Relaxed structures: amorphous Zr88Hf5Te7 oxide

A learned potential made each cell by melting and quenching, and DFT then relaxed it at 0 K.

A cell of the glass, with its volume free (Hf2O66Te2Zr29), relaxed in r2SCAN+rVV10:
99
Lattice="10.7469 0 0 0 10.7469 0 0 0 10.7469" pbc="T T T"
O 5.14 5.449 0.158
O 9.057 6.726 0.172
O 5.427 0.003 0.271
O 6.783 8.299 0.323
O 1.84 8.946 0.259
O 9.65 9.2 0.294
Zr 0.439 10.583 0.469
O 2.177 4.128 0.744
Zr 5.04 7.298 0.693
O 2.352 0.925 0.951
Zr 7.195 10.352 1.044
O 7.503 1.708 1.271
O 0.637 6.647 1.261
Zr 4.247 4.15 1.421
O 10.33 1.198 1.514
O 10.438 4.058 1.451
Zr 4.164 0.377 1.743
O 3.248 6.241 1.892
Zr 9.704 7.856 1.943
O 4.031 8.866 1.864
O 6.281 4.253 2.051
Zr 2.142 7.961 2.058
O 4.827 2.219 2.271
Zr 1.368 4.977 2.491
O 0.57 9.347 2.474
O 8.432 9.313 2.589
O 5.859 7.097 2.688
O 6.096 10.35 2.805
Zr 9.997 2.543 2.944
Zr 6.696 2.441 3.133
O 8.958 6.404 3.125
O 2.866 3.869 3.261
O 8.323 3.815 3.423
Zr 7.05 5.579 3.351
O 8.487 1.348 3.633
O 3.571 0.161 3.751
O 0.957 6.668 3.786
O 0.9 1.634 3.871
Zr 4.863 8.591 3.89
O 2.622 8.653 3.953
O 0.287 4.131 4.101
Zr 8.006 10.276 4.344
Hf 1.31 10.377 4.311
O 5.779 4.385 4.531
O 6.281 1.186 4.837
O 6.747 8.558 4.796
O 10.072 10.24 4.778
O 4.163 6.866 4.883
Zr 2.061 2.981 5.034
Zr 9.914 5.801 5.038
Zr 2.173 7.221 5.418
O 9.359 7.788 5.438
O 7.796 5.726 5.457
Zr 4.46 0.775 5.559
O 2.59 5.034 5.692
O 2.277 0.852 5.858
O 4 2.799 5.868
O 4.542 9.448 5.905
Zr 4.644 5.085 6.039
O 1.286 9.14 6.006
Te 7.613 3.476 6.081
Zr 7.471 7.651 6.437
O 0.532 6.224 6.455
O 8.097 10.034 6.5
O 9.376 4.108 6.557
Zr 10.098 9.319 6.731
O 1.047 3.221 6.824
O 5.692 6.704 6.965
O 10.497 0.699 7.238
O 8.171 1.999 7.258
O 6.202 3.988 7.278
O 2.859 7.091 7.42
O 5.303 0.911 7.532
Zr 1.761 5.006 7.705
Zr 4.631 8.353 7.731
Zr 1.725 0.308 7.801
O 8.962 7.841 7.911
Zr 10.105 2.607 8.038
O 3.725 4.514 7.997
Zr 7.149 0.333 8.069
O 6.539 8.875 8.14
O 3.081 9.661 8.245
O 2.942 1.834 8.511
Zr 4.753 2.774 8.458
O 0.507 9.294 8.531
Zr 1.998 8.089 9.199
O 0.829 3.727 9.256
O 9.069 4.363 9.287
O 1.035 6.284 9.251
O 6.585 2.18 9.352
O 0.826 1.033 9.591
O 4.075 7.807 9.694
Zr 8.322 8.282 9.741
O 7.918 10.343 9.737
O 9.173 1.912 9.811
Hf 2.16 2.462 10.325
O 4.17 2.911 10.451
Te 7.854 3.048 10.487
Zr 10.486 5.238 10.478

A cell of the glass, with its volume free (HfO66Te3Zr29), relaxed in r2SCAN+rVV10:
99
Lattice="10.8123 0 0 0 10.8123 0 0 0 10.8123" pbc="T T T"
O 7.021 0.579 0.009
O 1.96 6.585 0.019
O 0.222 3.917 0.124
O 7.474 6.151 0.072
Zr 8.719 7.854 0.176
Zr 3.066 8.368 0.158
O 6.109 3.537 0.525
O 10.069 6.271 0.496
O 9.368 9.969 0.481
O 3.889 4.76 0.667
O 2.382 2.613 0.876
O 0.803 8.825 1.01
Zr 8.786 0.926 1.061
O 6.942 8.882 1.068
O 2.749 10.523 1.074
Zr 5.54 10.607 1.241
Zr 4.316 2.977 1.516
Zr 0.864 6.858 1.728
Zr 0.505 3.07 1.947
O 10.605 1.105 2.088
O 2.907 7.692 2.069
O 1.433 4.902 2.26
O 8.75 7.54 2.276
O 9.41 3.688 2.402
Zr 1.202 10.354 2.496
O 7.57 0.497 2.575
O 4.882 1.216 2.613
Te 6.898 7.831 2.663
O 5.11 9.191 2.754
O 2.056 1.2 3.49
O 3.722 3.471 3.491
O 6.715 4.596 3.505
O 1.07 6.877 3.855
Zr 3.763 8.069 3.941
O 2.28 9.455 3.924
O 10.566 9.58 3.867
O 3.8 5.966 4.019
O 7.536 9.06 4.028
Zr 8.534 4.144 4.161
Zr 2.021 5.035 4.23
O 0.614 3.325 4.275
Zr 3.924 1.049 4.384
Te 8.464 10.788 4.362
Zr 5.09 4.462 4.68
O 5.511 7.622 4.971
O 8.418 2.397 5.051
O 6.699 0.422 5.186
Te 0.758 1.647 5.283
Zr 0.817 8.55 5.251
O 5.004 2.413 5.487
O 4.266 10.15 5.45
O 2.538 2.033 5.837
O 9.136 5.199 5.835
Zr 6.305 9.167 5.888
O 2.8 7.831 6.034
O 6.682 4.232 6.142
O 1.406 5.465 6.087
O 8.481 9.884 6.179
O 3.811 4.634 6.338
Zr 6.872 2.15 6.411
O 1.4 10.077 6.476
O 10.523 7.595 6.722
O 7.457 7.643 6.8
O 0.158 2.373 6.931
Zr 10.572 5.482 7.282
Zr 7.362 5.682 7.431
Zr 3.171 9.664 7.387
Zr 3.002 6.194 7.485
Zr 3.619 2.853 7.554
O 5.373 9.5 7.657
Zr 9.052 8.642 7.758
O 3.415 0.768 8.129
O 7.975 1.743 8.066
O 5.497 2.402 8.066
O 5.782 6.447 8.432
O 9.867 10.553 8.376
O 8.983 6.215 8.519
Zr 9.98 1.871 8.631
O 9.914 3.957 8.565
O 1.423 5.579 8.567
O 3.499 7.899 8.593
O 3.883 4.777 8.914
O 2.308 2.816 9.072
O 7.162 4.304 9.105
Hf 5.686 8.339 9.254
O 7.646 8.647 9.326
O 2.132 9.791 9.447
O 10.186 8.166 9.46
Zr 6.629 2.281 9.766
Zr 0.17 9.88 9.968
Zr 2.725 0.981 10.106
O 0.482 1.12 10.089
Zr 2.173 4.555 10.316
Zr 9.086 4.727 10.302
Zr 5.552 5.347 10.298
O 4.689 9.686 10.438
O 8.742 2.516 10.487
O 4.638 1.552 10.751
O 4.844 7.191 10.792

A cell of the glass, with its volume free (Hf2O66Te2Zr29), relaxed in r2SCAN+rVV10:
99
Lattice="10.7724 0 0 0 10.7724 0 0 0 10.7724" pbc="T T T"
O 6.492 5.375 0.019
O 3.639 9.26 0.122
Zr 8.497 6.113 0.318
O 5.711 0.076 0.421
O 4.153 3.564 0.666
O 1.62 0.483 0.843
O 9.049 1.245 0.779
O 1.827 7.629 0.844
O 5.96 7.971 0.832
O 6.856 2.68 0.987
O 10.453 6.158 1.033
Zr 10.376 10.514 1.128
Te 2.232 3.364 1.178
O 2.036 5.228 1.168
O 8.059 9.761 1.202
Zr 3.739 0.079 1.398
Zr 3.862 7.521 1.414
Zr 9.019 3.076 1.622
Zr 5.776 4.261 1.677
Zr 7.05 0.849 1.837
O 8.318 7.2 2.056
O 0.163 3.247 2.19
O 7.89 4.762 2.205
O 4.516 5.848 2.29
O 0.182 8.966 2.42
Zr 0.819 6.845 2.541
Hf 6.941 8.549 2.62
O 5.09 1.203 2.676
O 4.913 8.874 2.809
O 2.673 3.023 2.986
O 10.5 0.727 3.122
O 2.838 10.115 3.073
O 8.139 1.995 3.189
O 2.675 7.383 3.35
O 5.266 3.972 3.618
O 7.291 10.316 3.595
Zr 8.395 5.981 3.796
O 1.397 5.09 3.862
Zr 0.96 10.122 3.958
Zr 3.508 5.201 4.135
O 10.223 6.837 4.1
Zr 0.563 2.818 4.209
O 7.078 7.491 4.312
Zr 5.056 2.174 4.543
O 9.633 4.359 4.504
Zr 3.871 8.777 4.544
Zr 8.839 0.412 4.652
O 1.616 1.194 4.924
O 4.51 6.718 4.959
O 10.23 9.789 5.24
O 4.31 0.398 5.336
O 9.723 2.061 5.371
O 7.294 5.244 5.414
O 6.723 2.331 5.565
O 3.7 3.458 5.576
Zr 0.331 5.616 5.654
O 2.142 9.361 5.657
Zr 8.341 3.49 6.011
O 5.214 8.903 6.048
O 0.898 3.626 6.189
O 2.318 5.744 6.202
Zr 6.126 6.882 6.22
Zr 2.718 0.605 6.524
O 8.133 0.189 6.563
O 10.593 7.274 6.692
O 7.432 8.269 6.969
O 9.503 5.022 7.095
Zr 6.392 10.145 7.194
Zr 2.598 4.028 7.264
Zr 0.684 8.998 7.302
O 0.509 0.3 7.447
O 4.555 6.81 7.761
O 5.025 0.965 7.85
O 2.454 2.038 7.903
O 8.715 2.619 7.886
Zr 8.878 7.184 7.922
O 6.982 5.866 7.987
O 9.639 9.109 8.09
O 2.604 10.043 8.236
Zr 9.384 0.58 8.31
O 4.501 3.733 8.564
O 1.631 7.704 8.744
Zr 10.061 3.937 8.815
O 5.503 9.126 8.798
O 1.384 4.61 8.969
Zr 3.63 8.342 9.006
O 7.572 10.693 9.015
Zr 5.361 5.55 9.144
O 0.031 2.101 9.32
Te 5.126 1.991 9.426
O 9.984 6.116 9.391
Zr 1.562 0.792 9.462
O 8.053 7.684 9.833
O 10.654 10.381 9.934
O 3.541 1.306 10.225
Zr 1.149 6.321 10.204
O 3.86 6.632 10.214
Hf 6.853 9.272 10.324
O 9.058 4.091 10.569

A cell of the glass, with its volume free (Hf2O66Te2Zr29), relaxed in r2SCAN+rVV10:
99
Lattice="10.7574 0 0 0 10.7574 0 0 0 10.7574" pbc="T T T"
O 9.358 8.681 0.042
O 2.13 4.837 0.422
O 10.084 6.02 0.421
O 4.656 4.85 0.536
O 6.971 7.125 0.565
O 1.679 7.83 0.684
Te 5.368 9.734 0.672
Zr 8.745 2.53 0.772
O 7.701 4.258 1.072
Zr 3.259 6.335 1.341
Zr 2.763 0.542 1.39
Zr 9.612 10.123 1.424
O 2.926 2.585 1.49
O 0.945 10.393 1.543
Zr 5.952 3.563 1.683
O 7.063 1.893 1.884
O 10.191 3.55 1.942
O 4.954 0.336 1.967
O 7.686 9.65 1.976
Zr 10.185 5.584 2.415
O 3.211 9.347 2.444
O 9.289 1.129 2.462
O 4.926 6.864 2.528
Zr 6.781 7.722 2.559
Zr 1.346 8.639 2.692
O 1.105 6.616 2.859
O 8.508 6.628 2.923
O 10.114 8.956 3.103
O 3.277 5.141 3.286
Zr 7.14 0.375 3.381
O 4.9 2.842 3.367
Zr 2.934 3.174 3.445
O 2.863 0.905 3.597
O 5.969 9.351 3.613
Zr 9.875 2.612 3.82
O 6.726 4.378 3.888
O 1.065 2.619 3.993
O 9.689 4.626 4.18
Zr 4.227 10.15 4.168
Zr 4.526 6.206 4.608
O 6.424 6.975 4.649
O 7.955 2.128 4.701
O 1.346 9.547 4.721
O 5.656 0.854 4.823
Zr 8.007 5.718 4.792
O 3.87 8.192 4.789
O 8.265 10.23 4.881
O 10.373 1.034 5.225
Zr 5.945 2.949 5.169
Zr 10.021 9.107 5.239
Zr 1.66 1.039 5.394
O 9.132 7.308 5.634
O 2.925 2.774 5.66
O 4.836 4.529 5.84
O 3.049 6.293 6.176
O 3.281 10.418 6.176
Zr 2.534 8.288 6.332
Zr 8.538 0.975 6.388
O 0.633 7.836 6.381
O 0.829 4.821 6.519
O 8.501 4.93 6.57
Zr 2.739 4.39 6.963
O 9.706 10.047 7.042
Hf 10.32 6.234 7.06
O 6.863 2.521 7.157
Te 6.223 8.871 7.412
O 1.51 1.049 7.454
O 9.617 2.192 7.67
O 5.123 7.406 7.822
O 7.548 0.11 7.99
O 5.116 10.19 8.221
Zr 8.308 3.778 8.273
O 2.575 8.837 8.311
Zr 3.109 0.122 8.404
O 4.143 1.892 8.487
O 9.896 7.791 8.633
O 3.985 4.696 8.718
O 1.251 6.354 8.704
O 1.713 3.462 8.782
O 9.616 5.296 8.773
O 7.399 8.379 8.825
Zr 6.085 1.43 8.999
Zr 9.078 9.776 8.985
Zr 0.351 1.581 9.097
O 7.114 5.414 9.14
O 0.453 10.165 9.264
Zr 5.216 6.066 9.513
Zr 1.066 8.212 9.565
O 7.598 2.561 9.72
Zr 0.599 4.842 9.894
O 10.169 3.155 10.067
Zr 8.491 6.766 10.069
O 2.145 1.363 10.177
Hf 3.411 3.239 10.198
O 6.565 10.712 10.41
O 9.423 0.661 10.455
O 3.77 10.323 10.529
O 4.129 7.32 10.593
O 5.206 2.461 10.698

A cell of the glass, with its volume free (HfO66Te3Zr29), relaxed in r2SCAN+rVV10:
99
Lattice="10.9776 0 0 0 10.9776 0 0 0 10.9776" pbc="T T T"
O 5.948 7.564 0.004
Zr 0.525 6.499 0.109
O 10.379 8.302 0.244
O 2.33 5.624 0.64
Hf 3.958 7.099 0.551
O 1.984 8.185 0.679
O 9.276 3.108 0.84
O 6.189 2.491 1.013
O 1.148 2.712 1.073
O 7.253 4.997 1.244
O 4.402 9.122 1.241
O 1.486 10.802 1.296
O 3.54 3.621 1.528
O 6.967 10.524 1.586
O 0.015 5.401 1.695
Zr 8.05 1.465 1.785
Zr 5.453 4.281 1.938
O 9.816 0.698 2.226
O 8.816 6.752 2.193
Zr 9.1 4.678 2.274
Zr 1.719 4.29 2.431
O 4.543 6.328 2.389
Zr 2.672 9.49 2.393
Zr 0.668 1.311 2.674
O 4.41 0.513 2.99
Te 8.884 8.378 2.986
O 7.929 3.093 3.081
O 10.833 3.4 3.199
O 6.929 8.382 3.237
O 1.739 8.084 3.443
Zr 5.972 10.292 3.354
O 2.252 2.533 3.632
O 5.082 3.321 3.722
O 1.788 10.829 3.727
O 6.51 5.338 3.788
O 7.385 0.635 3.942
O 4.362 9.021 3.908
O 2.026 5.218 4.132
Zr 5.528 7.022 4.061
Zr 3.917 1.791 4.378
O 9.182 4.871 4.512
O 9.31 7.769 4.653
O 10.92 1.384 4.759
Zr 6.897 3.589 4.777
Zr 1.934 6.917 5.014
Zr 10.441 3.276 5.192
O 3.997 7.108 5.417
Zr 1.119 0.004 5.645
O 6.017 10.073 5.624
O 5.728 2.059 5.748
O 3.376 0.32 5.841
O 6.899 7.31 5.81
O 8.53 2.472 5.898
Zr 8.745 6.237 5.996
Zr 4.032 9.334 5.95
Zr 7.244 0.737 6.056
O 10.526 9.894 6.086
O 0.141 6.652 6.158
O 1.981 9.003 6.213
O 0.902 3.794 6.455
O 7.223 4.714 6.462
O 2.279 6.612 7.202
Zr 0.155 8.469 7.251
O 8.072 10.329 7.288
O 9.639 4.882 7.424
O 9.108 7.809 7.389
Zr 6.962 8.568 7.373
O 1.222 0.89 7.461
O 4.924 8.585 7.595
Zr 8.177 3.473 7.85
Zr 0.757 5.176 7.868
O 7.221 1.58 8.124
Te 3.926 6.299 8.094
Te 2.726 0.901 8.583
O 9.669 2.301 8.721
O 2.837 4.809 8.708
O 7.203 6.99 8.722
O 10.371 9.562 8.898
O 0.206 7.024 8.998
Zr 8.926 0.267 9.074
O 7.011 3.923 9.415
O 2.212 10.236 9.368
O 3.443 7.325 9.548
Zr 9.128 7.787 9.511
O 1.808 2.125 9.687
O 4.327 2.699 9.668
O 7.77 9.393 9.702
O 5.303 0.09 9.92
O 0.542 4.5 9.881
Zr 6.129 1.986 10.015
O 10.559 0.561 10.438
Zr 6.896 5.757 10.39
Zr 10.717 2.635 10.497
Zr 2.923 3.756 10.549
O 9.016 6.082 10.502
O 7.927 0.98 10.659
Zr 0.706 9.832 10.686
O 4.87 5.21 10.879
Zr 6.084 9.64 10.975

A cell of the glass, with its volume free (Hf2O66Te2Zr29), relaxed in r2SCAN+rVV10:
99
Lattice="10.5437 0 0 0 10.5437 0 0 0 10.5437" pbc="T T T"
O 0.405 1.751 0.076
O 4.103 6.932 0.121
Zr 9.357 9.411 0.117
O 5.02 3.884 0.218
Zr 7.183 4.34 0.179
O 7.052 6.429 0.245
Zr 5.32 8.78 0.257
Hf 2.021 3.162 0.414
O 2.587 10.177 0.368
Zr 4.826 1.696 0.467
O 0.72 6.861 0.551
O 8.788 3.164 0.753
O 7.119 8.957 1.048
O 8.481 0.418 1.103
O 2.689 4.871 1.275
O 9.327 8.151 1.706
O 0.351 10.197 1.719
O 4.997 10.415 1.657
O 6.438 2.071 1.757
O 3.328 2.223 1.786
Zr 9.755 1.878 1.863
Zr 4.46 5.558 1.914
O 9.042 5.612 1.941
Te 0.347 5.71 2.071
O 6.494 4.928 2.209
Zr 7.542 7.084 2.169
O 2.76 8.535 2.15
Te 2.225 10.418 2.24
O 5.38 7.502 2.282
Zr 6.845 0.034 2.502
O 0.948 2.816 2.474
O 0.553 7.232 3.311
Zr 9.945 9.112 3.412
O 9.198 0.678 3.542
Zr 6.312 3.249 3.453
O 3.503 6.204 3.546
O 7.861 8.978 3.537
O 4.373 3.963 3.568
Zr 2.509 3.017 3.821
O 8.333 3.216 3.893
Zr 3.983 8.138 3.91
O 1.236 9.901 4.012
O 5.569 9.546 4.144
O 6.465 1.359 4.274
O 7.765 6.558 4.27
O 3.48 1.439 4.546
O 10.335 5.088 4.893
O 5.317 7.162 5.157
Zr 8.413 4.832 5.258
Zr 7.015 8.294 5.314
O 9.922 8.324 5.337
Zr 8.563 1.347 5.37
O 1.17 2.32 5.359
O 6.175 4.211 5.367
Zr 0.719 6.723 5.384
O 3.379 9.583 5.415
O 2.469 4.44 5.474
Zr 5.007 0.478 5.588
Zr 4.317 5.354 5.577
O 2.674 7.171 5.626
Zr 1.617 0.369 5.744
O 7.421 10.36 6.028
O 10.064 0.231 6.224
O 8.368 2.985 6.541
O 5.304 9.345 6.887
O 7.684 5.519 6.991
O 2.926 1.206 7.19
O 5.902 1.521 7.188
Zr 2.018 3.217 7.202
O 7.897 8.179 7.164
Zr 3.472 8.348 7.183
O 4.316 3.995 7.266
O 0.099 7 7.295
O 1.52 9.466 7.258
O 4.41 6.53 7.446
Zr 6.493 3.511 7.465
Zr 9.909 8.972 7.457
O 0.272 4.296 7.847
Zr 6.731 10.19 8.147
O 0.676 1.836 8.176
Hf 7.517 6.699 8.665
O 8.688 10.204 8.783
O 6.131 5.065 8.898
O 2.188 6.782 8.879
Zr 1.956 0.405 8.992
O 7.553 2.833 9.12
O 2.524 4.088 9.093
Zr 4.024 5.368 9.073
Zr 0.17 5.977 9.112
O 6.277 8.33 9.102
O 3.468 9.13 9.059
Zr 9.721 3.046 9.235
O 9.247 7.646 9.326
O 8.79 5.089 9.387
O 0.604 9.324 9.565
O 5.669 0.22 9.787
O 3.17 1.837 9.795
O 0.381 4.351 10.49
Zr 2.265 8.085 10.458
